Relaxed point defects in BiSbTe3 (P2/m)

Each is one defect in a periodic cell, named by the atoms that it adds and removes. Nearby atoms may have rearranged, and its site needn't be the most stable one. Unless it was free, the lattice is the bulk crystal's, which may come from another functional.

W in place of one Bi atom (Bi9Sb10Te30W, charge +2, atomic moments summing to 0.9 μB), relaxed in r2SCAN+rVV10:
50
Lattice="-7.5208 8.677 -0.001 5.0205 4.3385 10.4199 2.5003 8.677 -10.4188" pbc="T T T"
Sb 1.294 10.813 -8.419
Bi -2.508 13.017 -8.41
Te -3.678 15.45 -6.962
Te 0.079 8.662 -6.72
Te 0.111 12.959 -6.747
Te -1.201 6.523 -3.758
Te -1.204 10.845 -3.75
Te 2.449 8.682 -3.718
Te -5.107 13.004 -3.666
Te 2.47 13.018 -3.696
Te -1.2 15.15 -3.74
Bi 4.996 12.975 -2.069
Sb 1.255 6.518 -1.982
Bi -2.475 8.672 -2.031
Sb -6.268 10.819 -2.007
Sb 1.246 10.802 -1.991
Bi -2.489 13.025 -2.05
Bi -2.496 17.343 -2.034
Sb 1.247 15.171 -1.937
Te -0.006 4.366 0.014
Te 0.011 8.687 0.001
Te 3.771 10.857 0.012
Te 0.002 12.991 0.019
Te -3.747 15.187 0.016
Te 3.784 15.184 0.031
Te 0.014 17.343 0.004
Te -3.876 6.697 0.164
Te -7.278 8.65 0.199
Te -3.872 10.642 0.173
W -5.032 8.663 1.834
Bi 2.544 4.343 2.023
Sb -1.254 6.451 1.969
Sb -1.25 10.893 2.016
Sb 6.242 10.866 2.008
Sb -1.218 15.224 2.018
Bi 2.476 8.678 2.055
Bi 2.476 13.031 2.061
Te -2.782 8.659 3.384
Te 1.411 1.892 3.506
Te 5.113 8.702 3.71
Te -2.416 13.012 3.716
Te 1.182 6.48 3.756
Te 1.153 10.832 3.773
Te 1.22 15.215 3.776
Te -3.666 10.831 6.649
Te 3.815 6.542 6.66
Te -0.092 8.679 6.738
Te -0.062 13.042 6.716
Bi 2.56 8.669 8.363
Sb -1.233 10.825 8.379

W in place of one Bi atom (Bi9Sb10Te30W, charge +3), relaxed in HSE06:
50
Lattice="-7.5208 8.677 -0.001 5.0205 4.3385 10.4199 2.5003 8.677 -10.4188" pbc="T T T"
Sb 1.265 10.806 -8.422
Bi -2.511 13.011 -8.441
Te -3.669 15.488 -7.026
Te 0.088 8.659 -6.766
Te 0.109 12.961 -6.798
Te -1.196 6.517 -3.698
Te 2.445 8.671 -3.665
Te -1.188 10.834 -3.704
Te -1.184 15.141 -3.681
Te -5.136 12.974 -3.6
Te 2.45 13.046 -3.636
Bi -2.468 8.667 -2.033
Sb -6.249 10.795 -2.019
Sb 1.242 10.793 -1.989
Bi -2.48 13.027 -2.039
Bi 4.972 12.967 -2.045
Bi -2.503 17.347 -2
Sb 1.244 6.514 -1.946
Sb 1.235 15.186 -1.92
Te -0.026 4.392 0.035
Te 3.755 6.489 0.035
Te -0.001 8.684 -0.004
Te 3.784 10.857 0.02
Te -0.014 12.962 0.04
Te 0.015 17.348 0.01
Te 3.767 15.182 0.062
Te -3.918 6.722 0.164
Te -7.261 8.679 0.229
Te -3.892 10.617 0.19
W -5.028 8.68 1.798
Sb -1.268 6.428 1.92
Bi 2.564 4.351 1.994
Bi 2.469 8.691 2.021
Sb -1.256 10.916 1.98
Sb 6.248 10.873 1.983
Bi 2.473 13.034 2.045
Sb -1.221 15.234 2.007
Te -2.824 8.666 3.329
Te 1.383 1.867 3.418
Te 1.15 6.486 3.654
Te 5.127 8.729 3.654
Te 1.112 10.835 3.714
Te -2.419 13.018 3.667
Te 1.204 15.226 3.722
Te 3.85 6.537 6.741
Te -3.676 10.826 6.713
Te -0.079 13.051 6.738
Te -0.111 8.676 6.82
Bi 2.579 8.659 8.406
Sb -1.251 10.834 8.391

W in place of one Bi atom (Bi9Sb10Te30W, charge +2, atomic moments summing to 1 μB), relaxed in HSE06:
50
Lattice="-7.5208 8.677 -0.001 5.0205 4.3385 10.4199 2.5003 8.677 -10.4188" pbc="T T T"
Sb 1.3 10.816 -8.424
Bi -2.517 13.027 -8.427
Te -3.666 15.465 -7.02
Te 0.091 8.656 -6.772
Te 0.122 12.964 -6.793
Te -1.177 6.514 -3.707
Te 2.433 8.666 -3.653
Te -1.181 10.848 -3.705
Te -1.177 15.139 -3.675
Te -5.129 12.977 -3.602
Te 2.463 13.032 -3.645
Bi -2.467 8.668 -2.017
Sb -6.25 10.816 -1.999
Sb 1.241 10.79 -1.976
Bi -2.477 13.029 -2.028
Bi 4.969 12.98 -2.036
Bi -2.505 17.334 -1.988
Sb 1.252 6.521 -1.945
Sb 1.255 15.179 -1.9
Te -0.014 4.377 0.038
Te 0.013 8.688 -0.007
Te 3.785 10.849 0.016
Te 0.004 12.99 0.024
Te -3.751 15.19 0.009
Te 3.792 15.177 0.03
Te 0.021 17.334 0.006
Te -3.878 6.701 0.148
Te -7.258 8.656 0.207
Te -3.88 10.643 0.158
W -5.031 8.664 1.749
Bi 2.533 4.324 2.01
Sb -1.273 6.445 1.95
Bi 2.467 8.673 2.03
Sb -1.265 10.905 1.994
Sb 6.257 10.872 2.002
Bi 2.475 13.044 2.031
Sb -1.219 15.222 1.996
Te -2.819 8.676 3.326
Te 1.393 1.88 3.431
Te 1.142 6.485 3.697
Te 5.129 8.714 3.652
Te 1.122 10.838 3.708
Te -2.412 13.004 3.664
Te 1.194 15.214 3.727
Te 3.852 6.536 6.716
Te -3.642 10.831 6.725
Te -0.094 8.689 6.803
Te -0.07 13.048 6.755
Bi 2.588 8.659 8.385
Sb -1.231 10.828 8.388

W in place of one Bi atom (Bi9Sb10Te30W, charge +1, atomic moments summing to 1.8 μB), relaxed in HSE06:
50
Lattice="-7.5208 8.677 -0.001 5.0205 4.3385 10.4199 2.5003 8.677 -10.4188" pbc="T T T"
Sb 1.305 10.823 -8.441
Bi -2.504 13.042 -8.415
Te -3.676 15.46 -7.007
Te 0.094 8.654 -6.774
Te 0.106 12.995 -6.766
Te -1.192 6.499 -3.707
Te 2.414 8.668 -3.651
Te -1.185 10.844 -3.716
Te -1.192 15.149 -3.686
Te -5.123 12.99 -3.62
Te 2.46 13.018 -3.644
Bi -2.484 13.029 -2.051
Sb 1.244 6.499 -1.958
Bi -2.496 8.66 -2.022
Sb -6.28 10.835 -1.954
Sb 1.236 10.788 -1.974
Bi 4.979 12.967 -2.04
Bi -2.502 17.325 -1.993
Sb 1.271 15.178 -1.896
Te -0.001 4.34 -0.002
Te 0.007 8.686 -0.008
Te 3.765 10.848 0.01
Te -0.006 12.994 0.023
Te -3.757 15.181 0.005
Te 3.751 15.172 -0.001
Te 0.013 17.33 -0.007
Te -3.869 6.692 0.132
Te -7.298 8.68 0.16
Te -3.876 10.654 0.156
W -5.016 8.675 1.773
Bi 2.502 4.331 2.019
Sb -1.286 6.477 1.982
Bi 2.456 8.67 2.025
Sb -1.26 10.908 2.001
Sb 6.266 10.888 1.982
Bi 2.478 13.045 2.028
Sb -1.228 15.224 1.992
Te -2.772 8.666 3.343
Te 1.36 1.899 3.445
Te 5.132 8.723 3.642
Te 1.149 6.495 3.727
Te 1.135 10.837 3.717
Te -2.418 13.013 3.665
Te 1.192 15.221 3.724
Te 3.834 6.537 6.73
Te -3.662 10.825 6.714
Te -0.095 8.678 6.805
Te -0.091 13.032 6.776
Bi 2.554 8.661 8.394
Sb -1.253 10.829 8.424

W in place of one Bi atom (Bi9Sb10Te30W, atomic moments summing to 2.6 μB), relaxed in HSE06:
50
Lattice="-7.5208 8.677 -0.001 5.0205 4.3385 10.4199 2.5003 8.677 -10.4188" pbc="T T T"
Sb 1.315 10.838 -8.45
Bi -2.507 13.046 -8.408
Te -3.677 15.454 -6.997
Te 0.116 8.662 -6.785
Te 0.111 13.01 -6.768
Te -1.193 6.501 -3.707
Te -1.196 10.844 -3.709
Te -1.19 15.136 -3.655
Te 2.415 8.673 -3.644
Te -5.109 13.029 -3.624
Te 2.46 13 -3.635
Sb 1.245 6.494 -1.969
Bi -2.502 8.667 -2.012
Sb -6.292 10.842 -1.953
Sb 1.249 10.8 -1.963
Bi -2.487 13.013 -2.026
Bi 4.99 12.975 -2.011
Bi -2.501 17.324 -1.978
Sb 1.269 15.162 -1.889
Te -0.001 4.332 -0.02
Te 0.002 8.688 0.003
Te 3.744 10.843 -0.002
Te 0.01 13.016 0.004
Te -3.756 15.185 0.006
Te 3.756 15.173 -0.005
Te 0.018 17.328 -0.006
Te -3.867 6.679 0.128
Te -7.337 8.682 0.125
Te -3.864 10.679 0.135
W -5.02 8.681 1.75
Bi 2.488 4.333 2.013
Sb -1.288 6.509 1.976
Bi 2.474 8.678 2.037
Sb -1.269 10.858 1.993
Sb 6.304 10.879 1.987
Bi 2.481 13.034 2.023
Sb -1.234 15.207 1.99
Te 1.355 1.91 3.44
Te -2.754 8.677 3.363
Te 1.146 6.504 3.723
Te 5.137 8.687 3.652
Te 1.159 10.833 3.731
Te -2.432 13.001 3.651
Te 1.189 15.212 3.725
Te 3.805 6.526 6.732
Te -3.666 10.828 6.725
Te -0.099 8.681 6.793
Te -0.096 13.028 6.772
Bi 2.529 8.657 8.387
Sb -1.25 10.838 8.419

W in place of one Bi atom (Bi9Sb10Te30W, charge -1, atomic moments summing to 2 μB), relaxed in HSE06:
50
Lattice="-7.5208 8.677 -0.001 5.0205 4.3385 10.4199 2.5003 8.677 -10.4188" pbc="T T T"
Sb 1.311 10.842 -8.455
Bi -2.504 13.049 -8.412
Te -3.658 15.448 -6.99
Te 0.116 8.658 -6.787
Te 0.125 12.994 -6.793
Te -1.186 6.497 -3.705
Te -1.178 10.847 -3.711
Te 2.435 8.697 -3.632
Te -5.104 13.044 -3.616
Te 2.462 13.011 -3.623
Te -1.176 15.147 -3.649
Sb 1.252 6.486 -1.962
Bi -2.494 8.672 -2.023
Sb 1.275 10.803 -1.955
Bi -2.48 13.012 -2.031
Bi 4.985 12.991 -2.002
Bi -2.499 17.336 -1.969
Sb -6.291 10.831 -1.928
Sb 1.258 15.163 -1.86
Te -0.006 4.339 -0.028
Te -0.006 8.684 0.003
Te 3.75 10.84 0.013
Te 0.007 13.011 0.019
Te -3.757 15.18 0.007
Te 3.766 15.177 0.012
Te 0.022 17.33 0.009
Te -3.856 6.671 0.107
Te -7.334 8.686 0.103
Te -3.869 10.677 0.113
W -5.019 8.675 1.745
Sb -1.28 6.503 1.935
Bi 2.491 4.328 2
Bi 2.463 8.673 2.032
Sb -1.286 10.85 1.999
Sb 6.306 10.881 2.001
Bi 2.478 13.028 2.028
Sb -1.238 15.207 1.983
Te -2.75 8.65 3.346
Te 1.357 1.92 3.43
Te 5.134 8.688 3.638
Te -2.438 12.993 3.647
Te 1.14 6.492 3.7
Te 1.143 10.828 3.722
Te 1.195 15.219 3.718
Te 3.793 6.519 6.737
Te -3.676 10.831 6.73
Te -0.126 8.682 6.811
Te -0.108 13.033 6.788
Bi 2.507 8.666 8.38
Sb -1.268 10.846 8.437

W in place of one Bi atom (Bi9Sb10Te30W, charge -3, atomic moments summing to 2 μB), relaxed in HSE06:
50
Lattice="-7.5208 8.677 -0.001 5.0205 4.3385 10.4199 2.5003 8.677 -10.4188" pbc="T T T"
Sb 1.277 10.878 -8.465
Bi -2.52 13.061 -8.433
Te -3.646 15.467 -6.988
Te 0.102 8.635 -6.802
Te 0.108 12.957 -6.814
Te -1.219 6.514 -3.724
Te -1.149 10.858 -3.698
Te 2.434 8.729 -3.617
Te 2.498 13.044 -3.57
Te -5.122 13.075 -3.597
Te -1.163 15.14 -3.624
Sb 1.231 6.464 -1.959
Bi -2.492 8.671 -2.046
Bi -2.455 13.017 -2.018
Bi 5.021 12.971 -1.985
Bi -2.474 17.32 -1.97
Sb -6.29 10.845 -1.885
Sb 1.289 10.761 -1.943
Sb 1.312 15.125 -1.797
Te -0.019 4.331 -0.039
Te 3.732 6.496 -0.016
Te -0.025 8.682 0.01
Te 3.762 10.83 0.018
Te -0.012 13.001 0.031
Te 3.8 15.19 0.017
Te 0.011 17.333 0.004
Te -3.85 6.668 0.089
Te -7.316 8.698 0.128
Te -3.865 10.663 0.121
W -4.998 8.661 1.742
Sb -1.284 6.531 1.928
Bi 2.479 4.309 1.99
Bi 2.446 8.678 2.014
Sb -1.278 10.883 1.976
Sb 6.307 10.901 1.992
Bi 2.484 13.038 2.005
Sb -1.25 15.221 1.966
Te -2.776 8.61 3.337
Te 1.393 1.879 3.402
Te 5.12 8.675 3.614
Te -2.447 12.992 3.626
Te 1.112 6.48 3.688
Te 1.132 10.828 3.705
Te 1.194 15.213 3.695
Te -3.668 10.822 6.743
Te 3.801 6.52 6.756
Te -0.148 8.706 6.846
Te -0.116 13.056 6.801
Bi 2.492 8.669 8.356
Sb -1.253 10.861 8.456

Ru in place of one Bi atom (Bi9RuSb10Te30, charge -1), loosely relaxed in r2SCAN+rVV10:
50
Lattice="-7.5208 8.677 -0.001 5.0205 4.3385 10.4199 2.5003 8.677 -10.4188" pbc="T T T"
Sb 1.321 10.837 -8.435
Bi -2.498 13.048 -8.383
Te -3.611 15.505 -7.037
Te 0.116 8.666 -6.742
Te 0.112 13.011 -6.712
Te -1.214 6.503 -3.756
Te -1.21 10.853 -3.755
Te 2.437 8.68 -3.707
Te 2.504 12.978 -3.689
Te -5.084 13.057 -3.684
Te -1.225 15.132 -3.704
Sb 1.245 6.498 -2
Bi -2.517 8.674 -2.011
Sb 1.266 10.807 -1.983
Sb -6.302 10.862 -1.962
Bi -2.498 12.988 -2.017
Bi 5.036 12.977 -1.995
Bi -2.496 17.316 -1.999
Sb 1.276 15.139 -1.927
Te -0.006 4.335 -0.045
Te 0.007 8.686 0.008
Te 3.741 10.845 0.005
Te 0.014 13.012 -0.004
Te -3.746 15.19 0.001
Te 3.756 15.167 -0.025
Te 0.025 17.328 -0.005
Te -7.308 8.682 0.142
Te -3.885 6.729 0.18
Te -3.882 10.642 0.182
Ru -5.031 8.69 1.771
Bi 2.473 4.339 2.026
Sb -1.304 6.514 1.993
Sb -1.296 10.834 1.987
Sb 6.334 10.886 1.985
Sb -1.239 15.194 2.026
Bi 2.477 8.673 2.094
Bi 2.479 13.026 2.069
Te -2.847 8.666 3.31
Te 1.408 1.864 3.406
Te 5.145 8.677 3.712
Te -2.453 12.991 3.693
Te 1.148 6.501 3.799
Te 1.18 10.825 3.797
Te 1.204 15.214 3.796
Te 3.776 6.531 6.693
Te -0.115 8.682 6.732
Te -3.67 10.828 6.677
Te -0.092 13.026 6.74
Bi 2.483 8.685 8.377
Sb -1.255 10.846 8.439

Ru in place of one Bi atom (Bi9RuSb10Te30, charge +1, atomic moments summing to 1.6 μB), loosely relaxed in r2SCAN+rVV10:
50
Lattice="-7.5208 8.677 -0.001 5.0205 4.3385 10.4199 2.5003 8.677 -10.4188" pbc="T T T"
Sb 1.313 10.815 -8.425
Bi -2.51 13.034 -8.402
Te -3.639 15.496 -7.002
Te 0.093 8.665 -6.726
Te 0.114 12.982 -6.727
Te -1.208 6.521 -3.758
Te -1.205 10.858 -3.762
Te 2.445 8.675 -3.724
Te -5.105 13.025 -3.666
Te 2.479 12.996 -3.707
Te -1.212 15.148 -3.736
Bi 5.002 12.972 -2.056
Sb 1.246 6.514 -1.987
Bi -2.488 8.682 -2.021
Sb -6.291 10.844 -1.974
Sb 1.253 10.799 -1.988
Bi -2.485 13.021 -2.044
Bi -2.498 17.335 -2.022
Sb 1.257 15.156 -1.918
Te -0.006 4.349 -0.008
Te 0.013 8.69 0.008
Te 3.743 10.852 0.006
Te 0.005 13.007 0.002
Te -3.743 15.198 0.005
Te 3.773 15.17 -0.005
Te 0.013 17.338 0.006
Te -3.881 6.712 0.164
Te -7.288 8.663 0.198
Te -3.901 10.653 0.167
Ru -5.027 8.665 1.763
Bi 2.504 4.341 2.022
Sb -1.297 6.499 2
Sb -1.298 10.847 1.998
Sb 6.285 10.876 2.005
Sb -1.233 15.209 2.027
Bi 2.478 8.674 2.081
Bi 2.465 13.024 2.066
Te 1.415 1.854 3.444
Te -2.85 8.655 3.4
Te 5.13 8.683 3.725
Te -2.44 12.994 3.706
Te 1.15 6.498 3.796
Te 1.143 10.819 3.786
Te 1.207 15.22 3.788
Te 3.792 6.537 6.661
Te -0.108 8.698 6.735
Te -3.652 10.826 6.655
Te -0.074 13.038 6.736
Bi 2.537 8.667 8.358
Sb -1.236 10.842 8.412

Ru in place of one Bi atom (Bi9RuSb10Te30, charge +3), loosely relaxed in r2SCAN+rVV10:
50
Lattice="-7.5208 8.677 -0.001 5.0205 4.3385 10.4199 2.5003 8.677 -10.4188" pbc="T T T"
Te -4.789 17.345 -10.102
Sb 1.297 10.788 -8.391
Bi -2.511 13.015 -8.401
Te -3.643 15.461 -6.971
Te 0.094 8.666 -6.69
Te 0.116 12.952 -6.712
Te -1.166 6.524 -3.753
Te -1.178 10.86 -3.759
Te 2.465 8.662 -3.735
Te 2.498 13.003 -3.707
Te -1.212 15.14 -3.743
Te -5.104 12.958 -3.622
Bi 5.02 12.959 -2.082
Sb 1.252 6.502 -1.973
Bi -2.465 8.671 -2.019
Sb -6.27 10.802 -1.956
Sb 1.279 10.794 -2.004
Bi -2.469 13.001 -2.029
Bi -2.492 17.342 -2.034
Sb 1.246 15.15 -1.924
Te -0.001 4.318 0.005
Te 0.02 8.657 0.027
Te 3.773 10.855 0.023
Te 0.044 13.003 0.02
Te -3.72 15.211 0.008
Te 3.818 15.163 0.007
Te 0.022 17.364 0.04
Te -3.884 6.719 0.188
Te -3.905 10.618 0.194
Ru -5.077 8.646 1.82
Bi 2.521 4.34 2.011
Sb -1.305 6.49 2.002
Sb -1.305 10.839 2.019
Sb 6.262 10.857 2.047
Sb -1.224 15.221 2.028
Bi 2.471 8.66 2.094
Bi 2.448 13.015 2.095
Te -2.836 8.632 3.4
Te 1.432 1.849 3.458
Te 5.131 8.67 3.747
Te -2.438 12.995 3.707
Te 1.148 6.477 3.799
Te 1.13 10.809 3.802
Te 1.208 15.221 3.807
Te -3.639 10.824 6.606
Te 3.816 6.536 6.655
Te -0.069 8.704 6.718
Te -0.034 13.051 6.701
Sb -1.195 10.834 8.312
Bi 2.569 8.662 8.368

Ru in place of one Bi atom (Bi9RuSb10Te30, atomic moments summing to 0.8 μB), loosely relaxed in r2SCAN+rVV10:
50
Lattice="-7.5208 8.677 -0.001 5.0205 4.3385 10.4199 2.5003 8.677 -10.4188" pbc="T T T"
Sb 1.312 10.82 -8.443
Bi -2.497 13.038 -8.398
Te -3.628 15.492 -7.021
Te 0.098 8.667 -6.734
Te 0.108 13.006 -6.715
Te -1.211 6.505 -3.764
Te -1.203 10.859 -3.78
Te 2.442 8.676 -3.729
Te -5.089 13.028 -3.691
Te 2.491 12.99 -3.709
Te -1.219 15.159 -3.744
Bi -2.482 13.018 -2.058
Sb 1.245 6.498 -2.005
Bi -2.504 8.674 -2.027
Sb 1.25 10.795 -1.997
Sb -6.298 10.852 -1.965
Bi 5.022 12.967 -2.047
Bi -2.495 17.326 -2.016
Sb 1.273 15.151 -1.925
Te 0 4.338 -0.037
Te 0.014 8.689 -0.004
Te 3.736 10.852 -0.002
Te 0.004 13.009 -0.003
Te -3.743 15.193 -0.006
Te 3.757 15.16 -0.032
Te 0.015 17.334 -0.008
Te -3.88 6.721 0.163
Te -7.296 8.682 0.163
Te -3.889 10.643 0.173
Ru -5.017 8.678 1.781
Bi 2.489 4.34 2.017
Sb -1.299 6.501 1.997
Sb -1.291 10.857 1.99
Sb 6.303 10.891 1.978
Sb -1.234 15.204 2.021
Bi 2.47 8.668 2.075
Bi 2.471 13.031 2.068
Te 1.406 1.86 3.417
Te -2.835 8.663 3.352
Te 5.139 8.697 3.705
Te -2.441 12.999 3.697
Te 1.152 6.497 3.802
Te 1.157 10.818 3.783
Te 1.204 15.22 3.795
Te -3.664 10.819 6.649
Te 3.788 6.537 6.669
Te -0.109 8.694 6.738
Te -0.083 13.024 6.744
Bi 2.51 8.675 8.369
Sb -1.259 10.84 8.441

Ru in place of one Bi atom (Bi9RuSb10Te30, charge +2, atomic moments summing to 0.9 μB), loosely relaxed in r2SCAN+rVV10:
50
Lattice="-7.5208 8.677 -0.001 5.0205 4.3385 10.4199 2.5003 8.677 -10.4188" pbc="T T T"
Sb 1.3 10.808 -8.416
Bi -2.517 13.023 -8.404
Te -3.66 15.47 -6.998
Te 0.08 8.668 -6.711
Te 0.11 12.98 -6.727
Te -1.202 6.525 -3.764
Te -1.195 10.865 -3.773
Te -1.215 15.161 -3.757
Te 2.448 8.671 -3.744
Te -5.114 12.99 -3.667
Te 2.481 13.003 -3.716
Bi -2.477 13.03 -2.058
Bi 5.003 12.971 -2.091
Sb 1.248 6.503 -1.998
Bi -2.476 8.685 -2.027
Sb -6.289 10.832 -1.965
Sb 1.258 10.791 -2
Bi -2.499 17.337 -2.039
Sb 1.253 15.16 -1.919
Te -0.002 4.351 -0.001
Te 0.017 8.688 0.007
Te 3.744 10.855 0.002
Te 0.007 13.01 0
Te -3.737 15.2 0.002
Te 3.773 15.166 -0.012
Te 0.01 17.346 0.001
Te -3.881 6.718 0.175
Te -7.284 8.658 0.23
Te -3.908 10.637 0.189
Ru -5.044 8.654 1.797
Bi 2.508 4.343 2.026
Sb -1.293 6.499 2.01
Sb -1.297 10.859 2.007
Sb 6.266 10.884 2.015
Sb -1.234 15.218 2.028
Bi 2.472 8.674 2.087
Bi 2.454 13.024 2.076
Te -2.839 8.656 3.387
Te 1.409 1.854 3.452
Te 5.13 8.687 3.735
Te -2.434 13.001 3.711
Te 1.151 6.492 3.813
Te 1.134 10.815 3.792
Te 1.201 15.215 3.798
Te 3.8 6.55 6.641
Te -3.641 10.828 6.63
Te -0.092 8.717 6.743
Te -0.065 13.047 6.734
Bi 2.545 8.667 8.362
Sb -1.227 10.848 8.399

Ru in place of one Bi atom (Bi9RuSb10Te30, charge +2, atomic moments summing to 2.3 μB), loosely relaxed in HSE06:
50
Lattice="-7.5208 8.677 -0.001 5.0205 4.3385 10.4199 2.5003 8.677 -10.4188" pbc="T T T"
Sb 1.322 10.821 -8.442
Bi -2.505 13.033 -8.425
Te -3.633 15.531 -7.075
Te 0.121 8.675 -6.779
Te 0.13 12.987 -6.781
Te -1.188 6.521 -3.706
Te 2.435 8.66 -3.66
Te -1.181 10.843 -3.709
Te -1.191 15.121 -3.66
Te -5.133 12.98 -3.596
Te 2.458 13.014 -3.642
Sb 1.242 6.498 -1.953
Bi -2.481 8.675 -2.027
Sb -6.278 10.829 -1.966
Sb 1.259 10.792 -1.972
Bi -2.475 13.012 -2.022
Bi 4.979 12.963 -2.046
Bi -2.505 17.333 -1.994
Sb 1.248 15.165 -1.875
Te -0.015 4.348 -0.011
Te 0.002 8.681 0.006
Te 3.765 10.848 0.003
Te 0.013 12.995 0.008
Te -3.758 15.177 0.019
Te 3.766 15.173 0.02
Te 0.027 17.333 0.01
Te -3.914 6.731 0.168
Te -7.27 8.687 0.228
Te -3.916 10.627 0.183
Ru -5.039 8.685 1.708
Bi 2.504 4.345 2.006
Sb -1.315 6.511 1.97
Sb -1.307 10.854 2
Sb 6.304 10.896 1.997
Bi 2.466 13.022 2.038
Sb -1.229 15.217 2.009
Bi 2.469 8.685 2.053
Te -2.855 8.669 3.312
Te 1.406 1.827 3.369
Te 1.133 6.511 3.723
Te 5.154 8.706 3.664
Te 1.124 10.823 3.739
Te -2.45 12.997 3.662
Te 1.194 15.209 3.732
Te 3.826 6.538 6.725
Te -3.655 10.825 6.705
Te -0.103 8.699 6.809
Te -0.09 13.053 6.752
Bi 2.55 8.659 8.395
Sb -1.23 10.852 8.391

Ru in place of one Bi atom (Bi9RuSb10Te30, charge +1, atomic moments summing to 1.6 μB), loosely relaxed in HSE06:
50
Lattice="-7.5208 8.677 -0.001 5.0205 4.3385 10.4199 2.5003 8.677 -10.4188" pbc="T T T"
Sb 1.319 10.821 -8.442
Bi -2.505 13.047 -8.422
Te -3.638 15.522 -7.09
Te 0.107 8.662 -6.777
Te 0.12 12.995 -6.773
Te -1.189 6.51 -3.705
Te 2.423 8.663 -3.655
Te -1.185 10.858 -3.708
Te -1.194 15.13 -3.657
Te -5.126 12.992 -3.606
Te 2.47 13.015 -3.643
Sb 1.245 6.499 -1.963
Bi -2.487 8.677 -2.008
Sb -6.283 10.835 -1.952
Sb 1.254 10.792 -1.965
Bi -2.485 13.014 -2.018
Bi 4.987 12.976 -2.029
Bi -2.504 17.325 -1.987
Sb 1.263 15.164 -1.878
Te -0.013 4.348 -0.006
Te 0.012 8.69 0
Te 3.754 10.85 0.001
Te 0.011 13.008 0.001
Te -3.75 15.193 0.005
Te 3.766 15.166 -0.006
Te 0.022 17.332 0.002
Te -3.888 6.734 0.168
Te -7.27 8.669 0.21
Te -3.908 10.633 0.169
Ru -5.034 8.669 1.702
Bi 2.496 4.322 2.003
Sb -1.314 6.503 1.983
Sb -1.308 10.85 1.985
Sb 6.301 10.894 1.993
Bi 2.466 13.03 2.038
Sb -1.234 15.212 2.009
Bi 2.47 8.676 2.057
Te -2.863 8.671 3.299
Te 1.404 1.828 3.358
Te 1.126 6.501 3.737
Te 5.144 8.693 3.67
Te 1.122 10.825 3.73
Te -2.437 12.992 3.655
Te 1.187 15.214 3.736
Te 3.815 6.542 6.72
Te -3.628 10.829 6.73
Te -0.096 8.707 6.807
Te -0.084 13.044 6.774
Bi 2.545 8.665 8.388
Sb -1.226 10.848 8.424

Ru in place of one Bi atom (Bi9RuSb10Te30, atomic moments summing to 0.8 μB), relaxed in HSE06:
50
Lattice="-7.5208 8.677 -0.001 5.0205 4.3385 10.4199 2.5003 8.677 -10.4188" pbc="T T T"
Sb 1.33 10.821 -8.469
Bi -2.493 13.053 -8.422
Te -3.629 15.517 -7.101
Te 0.119 8.662 -6.793
Te 0.115 13.023 -6.766
Te -1.196 6.499 -3.708
Te 2.417 8.669 -3.658
Te -1.189 10.848 -3.716
Te -1.199 15.138 -3.673
Te -5.114 13.008 -3.626
Te 2.476 13.011 -3.644
Sb 1.243 6.492 -1.978
Bi -2.509 8.668 -2.003
Sb 1.247 10.791 -1.969
Bi -2.486 13.013 -2.036
Bi 5.004 12.967 -2.019
Bi -2.5 17.317 -1.988
Sb -6.299 10.847 -1.937
Sb 1.281 15.159 -1.89
Te 0 4.34 -0.033
Te 0.015 8.694 -0.01
Te 3.747 10.847 -0.006
Te 0.009 13.007 -0.002
Te -3.748 15.189 -0.004
Te 3.747 15.163 -0.029
Te 0.018 17.326 -0.012
Te -3.883 6.728 0.163
Te -7.28 8.69 0.167
Te -3.897 10.635 0.174
Ru -5.013 8.68 1.725
Bi 2.482 4.328 1.996
Sb -1.314 6.507 1.978
Bi 2.463 8.668 2.046
Sb -1.298 10.86 1.971
Sb 6.311 10.898 1.961
Bi 2.474 13.033 2.033
Sb -1.234 15.209 2
Te 1.394 1.84 3.34
Te -2.844 8.668 3.272
Te 5.153 8.705 3.647
Te -2.436 12.997 3.645
Te 1.131 6.504 3.743
Te 1.136 10.827 3.724
Te 1.188 15.218 3.733
Te 3.809 6.541 6.732
Te -3.64 10.824 6.726
Te -0.097 8.692 6.801
Te -0.096 13.027 6.79
Bi 2.521 8.67 8.396
Sb -1.246 10.836 8.454

Ru in place of one Bi atom (Bi9RuSb10Te30, charge -1), relaxed in HSE06:
50
Lattice="-7.5208 8.677 -0.001 5.0205 4.3385 10.4199 2.5003 8.677 -10.4188" pbc="T T T"
Sb 1.339 10.83 -8.461
Bi -2.495 13.065 -8.409
Te -3.613 15.53 -7.096
Te 0.134 8.666 -6.796
Te 0.119 13.028 -6.764
Te -1.201 6.498 -3.701
Te -1.201 10.85 -3.702
Te 2.419 8.672 -3.649
Te -5.101 13.036 -3.617
Te 2.486 12.991 -3.624
Te -1.208 15.118 -3.643
Sb 1.241 6.492 -1.98
Bi -2.516 8.674 -1.989
Sb 1.262 10.803 -1.96
Bi -2.495 12.992 -1.996
Bi 5.024 12.975 -1.974
Bi -2.499 17.31 -1.971
Sb -6.309 10.852 -1.933
Sb 1.279 15.145 -1.887
Te 0.003 4.329 -0.041
Te 0.011 8.691 0.008
Te 3.734 10.841 -0.005
Te 0.023 13.017 -0.007
Te -3.748 15.194 0.002
Te 3.746 15.163 -0.026
Te 0.023 17.322 -0.006
Te -7.302 8.686 0.142
Te -3.885 6.731 0.171
Te -3.884 10.642 0.172
Ru -5.024 8.689 1.71
Bi 2.469 4.326 2.006
Sb -1.325 6.532 1.975
Sb -1.314 10.827 1.965
Sb 6.351 10.9 1.969
Bi 2.475 13.022 2.041
Sb -1.24 15.196 2.009
Bi 2.473 8.675 2.072
Te 1.403 1.842 3.335
Te -2.861 8.678 3.265
Te -2.449 12.985 3.642
Te 1.129 6.511 3.743
Te 5.159 8.675 3.658
Te 1.163 10.827 3.742
Te 1.186 15.211 3.734
Te -3.646 10.829 6.744
Te 3.79 6.533 6.751
Te -0.097 8.688 6.799
Te -0.098 13.023 6.79
Bi 2.499 8.675 8.404
Sb -1.247 10.847 8.453
